Relaxed point defects in Ta5Rh (C2/m)

Each is one defect in a periodic cell, named by the atoms that it adds and removes. Nearby atoms may have rearranged, and its site needn't be the most stable one. Unless it was free, the lattice is the bulk crystal's, which may come from another functional.

One interstitial C atom (CRh12Ta60), relaxed in r2SCAN with the lattice free:
73
Lattice="2.0933 9.891 -6.1398 -4.1867 0 12.2796 6.0885 0 12.246" pbc="T T T"
Rh 1.073 6.583 -3.072
Rh 1.088 9.888 -3.079
Ta 2.078 8.244 -1.042
Ta 0.022 3.306 0.01
Ta 0.015 6.603 -0.005
Ta 0.013 9.888 -0.019
Ta 3.087 6.591 1.021
Ta 3.069 9.888 1.062
Ta 1.033 1.656 2.043
Ta 1.006 4.953 2.044
Ta 0.983 8.241 2.046
Ta 5.897 9.888 2.35
Rh -1.02 3.302 3.068
Rh -1.036 6.611 3.068
Rh 4.061 8.074 3.071
Rh -1.037 9.888 3.102
Ta 2.054 3.299 4.067
Ta 2.034 6.574 4.085
Ta 2.096 9.888 4.069
Ta -0.016 1.642 5.098
Ta -0.037 4.935 5.083
Ta 5.109 6.566 5.1
Ta -0.018 8.247 5.1
Ta 5.094 9.888 5.14
Ta 3.092 1.588 6.131
Ta -2.079 3.283 6.135
Ta 3.063 4.913 6.12
Ta -2.071 6.579 6.15
Ta 3.05 8.21 6.118
Ta -2.055 9.888 6.158
Ta 1.004 6.56 7.14
Ta 0.993 3.294 7.161
Ta 6.172 8.224 7.157
Ta 1.044 9.888 7.195
Ta 4.083 9.888 8.109
Ta -1.11 1.644 8.186
Ta 4.07 3.29 8.18
Ta -1.088 4.932 8.184
Ta 4.077 6.564 8.152
Ta -1.06 8.229 8.182
Rh 1.968 1.812 9.211
Rh -3.129 3.274 9.208
Rh 2.007 4.935 9.189
Rh 2.003 8.061 9.152
Ta 5.117 1.677 10.249
Ta -0.06 3.311 10.225
Ta 5.113 4.941 10.201
Ta -0.039 6.586 10.207
Ta 5.151 8.213 10.162
Ta -0.025 9.888 10.188
Ta 3.011 9.888 10.806
Ta -2.112 1.638 11.24
Ta 3.016 3.319 11.239
Ta -2.13 4.951 11.223
Ta 3.039 6.589 11.212
Ta 0.957 1.675 12.258
Ta 0.969 4.972 12.26
Ta 0.999 8.298 12.271
C 2.52 9.888 12.78
Ta 4.078 1.661 13.296
Ta -1.09 3.326 13.28
Ta 4.061 4.975 13.297
Ta 3.983 8.313 13.267
Ta 1.984 3.321 14.292
Ta 1.977 6.595 14.32
Rh -0.09 1.824 15.291
Rh -0.087 4.95 15.329
Ta 3.058 1.672 16.302
Ta 3.02 4.944 16.341
Ta 3.024 8.208 16.389
Ta 0.946 3.297 17.352
Ta 1.89 1.572 19.407
Ta 1.968 4.911 19.437
